Relaxed crystal structures

SrAu2 (Imma), relaxed in PBE:
{"group": "Imma", "cell": {"a": 4.799, "b": 7.648, "c": 8.325}, "sites": [["Sr", "4e", 0, 0.25, 0.0337], ["Au", "8h", 0, 0.0392, 0.664]]}

SrAl2 (Imma), relaxed in PBE:
{"group": "Imma", "cell": {"a": 4.804, "b": 7.911, "c": 7.948}, "sites": [["Sr", "4e", 0, 0.25, 0.0505], ["Al", "8h", 0, 0.0683, 0.6607]]}

BaAl2 (P6/mmm), relaxed in PBE:
{"group": "P6/mmm", "cell": {"a": 4.578, "c": 5.198}, "sites": [["Ba", "1a", 0, 0, 0], ["Al", "2d", "1/3", "2/3", 0.5]]}

CsPt2 (Cmmm), relaxed in PBE:
{"group": "Cmmm", "cell": {"a": 4.543, "b": 7.087, "c": 5.788}, "sites": [["Cs", "2a", 0, 0, 0], ["Pt", "4j", 0, 0.3212, 0.5]]}

BaPd2 (P6/mmm), relaxed in PBE:
{"group": "P6/mmm", "cell": {"a": 4.517, "c": 4.51}, "sites": [["Ba", "1a", 0, 0, 0], ["Pd", "2d", "1/3", "2/3", 0.5]]}

LaPd2 (P6/mmm), relaxed in PBE:
{"group": "P6/mmm", "cell": {"a": 4.556, "c": 3.827}, "sites": [["La", "1a", 0, 0, 0], ["Pd", "2d", "1/3", "2/3", 0.5]]}

BaSi2 (Cmmm), relaxed in PBE:
{"group": "Cmmm", "cell": {"a": 4.081, "b": 7.414, "c": 5.042}, "sites": [["Ba", "2a", 0, 0, 0], ["Si", "4j", 0, 0.3358, 0.5]]}
